Relaxed structures from a DFT study of Na on Mg's site in MgO (Fm-3m)

They can include metastable forms and reference structures, such as a clean host or a free molecule. Learned potentials proposed many of the starting structures, and made any amorphous part.

A periodic cell (Mg79NaO80, net moment 1 μB), relaxed in HSEsol:
160
Lattice="4.1752 8.3503 -8.3503 8.3503 8.3503 4.1752 8.3503 -8.3503 4.1752" pbc="T T T"
Mg 4.183 6.263 -6.257
O 6.269 6.263 -6.264
Mg 6.261 8.349 -6.264
O 8.349 12.423 -6.247
O 8.349 2.106 -4.163
Mg 10.439 2.094 -4.177
O 12.524 2.086 -4.174
Mg 4.176 4.171 -4.176
O 6.262 4.178 -4.178
Mg 8.349 4.181 -4.172
O 10.435 4.177 -4.174
Mg 12.526 4.178 -4.172
O 4.176 6.263 -4.181
Mg 6.266 6.263 -4.175
O 8.352 6.263 -4.177
Mg 10.435 6.263 -4.176
O 6.262 8.348 -4.178
Mg 8.349 8.345 -4.171
O 10.435 8.349 -4.175
Mg 12.526 8.348 -4.171
O 8.349 10.42 -4.162
Mg 10.438 10.432 -4.176
O 12.522 10.441 -4.175
O 10.428 12.535 -4.169
O 12.543 14.614 -4.16
O 8.351 -0.015 -2.096
Mg 10.442 0.004 -2.087
O 12.522 -0.002 -2.088
O 2.088 2.087 -2.088
Mg 4.176 2.09 -2.089
O 6.266 2.084 -2.09
Mg 8.349 2.098 -2.087
O 10.432 2.083 -2.088
Mg 12.525 2.089 -2.089
O 14.603 2.075 -2.088
O 4.176 4.162 -2.102
Mg 6.258 4.18 -2.088
O 8.348 4.177 -2.083
Mg 10.433 4.173 -2.087
O 12.51 4.164 -2.088
Mg 14.62 4.187 -2.093
O 6.273 6.263 -2.101
Mg 8.345 6.263 -2.085
O 10.429 6.263 -2.087
Mg 12.5 6.263 -2.098
O 14.498 6.263 -2.086
O 8.348 8.348 -2.083
Mg 14.621 8.34 -2.095
Mg 10.433 8.353 -2.087
O 12.51 8.362 -2.088
O 16.699 8.458 -2.078
Mg 8.349 10.428 -2.084
O 10.433 10.441 -2.087
Mg 12.525 10.437 -2.089
O 14.602 10.452 -2.089
Mg 10.441 12.521 -2.085
O 12.522 12.528 -2.088
Mg 14.611 12.527 -2.089
Mg 6.263 -2.089 0.016
O 8.349 -2.088 0.014
Mg 10.447 -2.088 0.013
Mg 0.006 0.004 -0.001
O 2.093 -0.002 -0.002
Mg 4.177 -0.001 -0.006
O 6.268 -0.007 -0.008
Mg 8.352 0.007 0.016
O 10.433 0 -0.003
Mg 12.526 0.004 -0.001
Mg 2.091 2.09 0.002
O 4.178 2.078 -0.009
Mg 6.258 2.09 0.002
O 8.347 2.084 -0.004
Mg 10.437 2.088 0.001
O 12.523 2.09 -0.002
Mg 14.609 2.081 -0.005
Mg 16.695 4.132 -0.013
Mg 4.173 4.193 0.007
O 6.26 4.176 0.004
Mg 8.344 4.18 0.005
O 10.432 4.174 0.002
Mg 12.518 4.172 -0.008
O 14.615 4.178 -0.001
Mg 6.239 6.264 0.004
O 8.349 6.263 0.002
Mg 10.432 6.263 -0.001
O 12.506 6.263 0.009
Mg 14.564 6.262 -0.044
Mg 18.836 6.265 0.004
Mg 8.344 8.347 0.006
O 14.615 8.347 -0.003
O 18.781 8.344 0.005
O 10.433 8.351 0.002
Mg 12.519 8.354 -0.009
Mg 16.698 8.393 -0.025
Mg 10.437 10.437 0.001
O 12.524 10.435 -0.001
Mg 14.61 10.445 -0.007
O 16.684 6.267 0.086
O 4.177 -4.167 2.084
Mg 6.266 -4.174 2.091
O 8.351 -4.176 2.089
Mg 10.443 -4.173 2.091
Mg 4.176 -2.088 2.089
O 6.261 -2.087 2.085
Mg 8.354 -2.088 2.098
O 10.427 -2.087 2.076
Mg 12.526 -2.087 2.07
O 4.177 -0.007 2.084
Mg 6.265 -0.002 2.092
O 8.35 0.002 2.089
Mg 10.442 -0.002 2.092
O 12.525 0.013 2.073
Mg 14.608 -0.004 2.088
Mg 4.172 2.065 2.085
O 6.27 2.077 2.089
Mg 8.349 2.089 2.091
O 10.436 2.089 2.086
Mg 12.525 2.086 2.086
O 14.615 2.09 2.086
Mg 6.245 4.185 2.09
O 8.355 4.168 2.092
Mg 10.438 4.171 2.087
O 12.53 4.182 2.082
Mg 14.615 4.168 2.081
O 16.702 4.182 2.086
O 6.352 6.263 2.116
Mg 8.371 6.264 2.092
O 10.439 6.263 2.09
Mg 12.513 6.262 2.079
O 14.642 6.262 2.062
O 18.787 6.262 2.093
O 12.532 8.344 2.082
O 8.356 8.358 2.092
Mg 10.438 8.355 2.087
Mg 14.615 8.355 2.078
Mg 16.723 6.256 2.175
O 12.525 -2.087 4.058
O 10.437 -4.178 4.175
O 8.337 -2.087 4.164
Mg 10.451 -2.087 4.185
O 10.436 0.003 4.174
Mg 12.523 -0.015 4.183
O 14.611 0 4.178
Mg 10.441 2.087 4.177
O 12.527 2.1 4.163
Mg 14.608 2.085 4.178
O 16.699 2.089 4.174
Mg 8.356 4.172 4.175
O 10.442 4.179 4.173
Mg 12.527 4.175 4.169
O 14.617 4.183 4.169
Mg 16.702 4.165 4.19
O 18.785 4.175 4.173
Mg 10.442 6.263 4.177
O 12.536 6.263 4.163
Na 12.509 -2.084 6.222
Mg 14.596 -0.006 6.263
Mg 12.523 2.11 6.256
O 14.622 2.1 6.264
Mg 16.7 2.087 6.266

A periodic cell (Mg79NaO80, charge -1), relaxed in HSEsol:
160
Lattice="4.1752 8.3503 -8.3503 8.3503 8.3503 4.1752 8.3503 -8.3503 4.1752" pbc="T T T"
Mg 4.17 6.263 -6.264
O 6.264 6.263 -6.259
Mg 6.258 8.35 -6.263
O 8.35 2.101 -4.163
Mg 10.434 2.085 -4.178
O 2.087 4.173 -4.175
Mg 4.174 4.172 -4.176
O 6.263 4.177 -4.176
Mg 8.349 4.175 -4.171
O 10.436 4.177 -4.175
Mg 12.528 4.178 -4.171
O 4.177 6.263 -4.177
Mg 6.264 6.263 -4.174
O 8.353 6.263 -4.177
Mg 10.438 6.263 -4.177
O 6.263 8.349 -4.176
O 10.436 8.349 -4.175
Mg 12.528 8.348 -4.171
Mg 8.349 8.35 -4.171
O 8.35 10.425 -4.163
Mg 10.434 10.44 -4.178
O 10.439 12.523 -4.172
O 12.537 14.613 -4.161
O 8.349 0.012 -2.074
Mg 10.432 -0.003 -2.09
O 12.523 0 -2.086
O 2.088 2.089 -2.088
Mg 4.176 2.089 -2.087
O 6.262 2.088 -2.087
Mg 8.348 2.086 -2.087
O 10.436 2.086 -2.086
Mg 12.525 2.089 -2.089
O 14.601 2.074 -2.087
O 4.176 4.164 -2.1
Mg 6.259 4.178 -2.084
O 8.351 4.176 -2.085
Mg 10.436 4.172 -2.087
O 12.512 4.164 -2.088
Mg 14.63 4.193 -2.087
O 6.276 6.263 -2.1
Mg 8.348 6.263 -2.083
O 10.435 6.263 -2.09
Mg 12.511 6.263 -2.088
O 14.5 6.263 -2.088
Mg 14.63 8.333 -2.087
O 8.351 8.35 -2.085
Mg 10.436 8.354 -2.087
O 12.512 8.362 -2.088
Mg 8.348 10.439 -2.087
O 10.436 10.44 -2.086
Mg 12.525 10.437 -2.089
O 14.601 10.451 -2.087
Mg 10.432 12.529 -2.09
O 12.523 12.526 -2.086
Mg 14.609 12.526 -2.087
Mg 6.26 -2.087 0
O 8.347 -2.088 0.003
Mg 10.437 -2.088 0.001
O 2.088 -0.001 0.001
Mg 4.175 0 -0.003
O 6.261 -0.001 0.002
Mg 8.35 0.004 0.002
O 10.437 0.002 0.001
Mg 12.525 0.004 -0.001
Mg 2.09 2.09 0.004
O 4.175 2.074 -0.011
Mg 6.259 2.09 0.004
O 8.35 2.089 0.001
Mg 10.437 2.088 0.001
O 12.524 2.089 0
Mg 14.616 2.09 -0.003
Mg 4.175 4.193 0.019
O 6.265 4.173 -0.002
Mg 8.347 4.179 0.006
O 10.437 4.173 0.001
Mg 12.527 4.179 -0.004
O 14.61 4.173 0.003
Mg 16.7 4.193 -0.017
Mg 6.244 6.263 0.019
O 8.363 6.263 -0.01
Mg 10.437 6.263 0.001
O 12.511 6.263 0.011
Mg 14.63 6.263 -0.018
Mg 18.769 6.263 -0.017
Mg 8.347 8.347 0.006
Mg 12.527 8.347 -0.004
Mg 16.7 8.333 -0.017
O 10.437 8.352 0.001
O 14.61 8.353 0.003
O 18.79 8.353 0.003
Mg 10.437 10.438 0.001
O 12.524 10.436 0
Mg 14.616 10.435 -0.003
O 16.699 6.263 0.113
O 4.174 -4.169 2.088
Mg 6.266 -4.175 2.089
O 8.352 -4.175 2.087
Mg 10.442 -4.172 2.091
Mg 4.175 -2.088 2.088
O 6.26 -2.087 2.085
Mg 8.354 -2.088 2.09
O 10.427 -2.088 2.075
Mg 12.526 -2.088 2.074
O 4.174 -0.006 2.088
Mg 6.266 0 2.089
O 8.352 0 2.087
Mg 10.442 -0.003 2.091
O 12.526 0.012 2.075
Mg 14.609 -0.003 2.091
Mg 4.174 2.073 2.088
O 6.274 2.074 2.088
Mg 8.349 2.089 2.09
O 10.438 2.086 2.088
Mg 12.526 2.086 2.089
O 14.612 2.088 2.088
O 4.174 4.063 2.088
Mg 6.244 4.193 2.088
O 8.363 4.164 2.089
Mg 10.439 4.171 2.088
O 12.524 4.176 2.086
Mg 14.616 4.178 2.085
O 16.699 4.164 2.101
O 6.374 6.263 2.089
Mg 8.363 6.263 2.09
O 10.44 6.263 2.091
Mg 12.526 6.263 2.084
O 14.599 6.263 2.101
Mg 16.699 6.263 2.102
O 18.798 6.263 2.102
Mg 14.616 8.348 2.085
O 8.363 8.362 2.089
Mg 10.439 8.354 2.088
O 12.524 8.35 2.086
O 12.525 -2.088 4.064
O 8.35 -6.263 4.176
O 10.435 -4.178 4.173
O 8.337 -2.088 4.162
Mg 10.456 -2.087 4.193
O 10.435 0.003 4.173
Mg 12.525 -0.018 4.194
O 14.615 0.003 4.173
O 8.35 2.088 4.176
Mg 10.441 2.085 4.179
O 12.525 2.101 4.164
Mg 14.609 2.085 4.179
O 16.701 2.086 4.177
Mg 8.347 4.178 4.172
O 10.439 4.177 4.176
Mg 12.525 4.175 4.172
O 14.612 4.177 4.177
Mg 16.7 4.172 4.177
Mg 10.437 6.263 4.178
O 12.522 6.263 4.178
Mg 8.347 8.348 4.172
Na 12.525 -2.088 6.263
Mg 14.594 -0.018 6.264
O 12.525 0.113 6.263
Mg 12.525 2.102 6.263
O 14.624 2.101 6.263
Mg 16.7 2.086 6.265
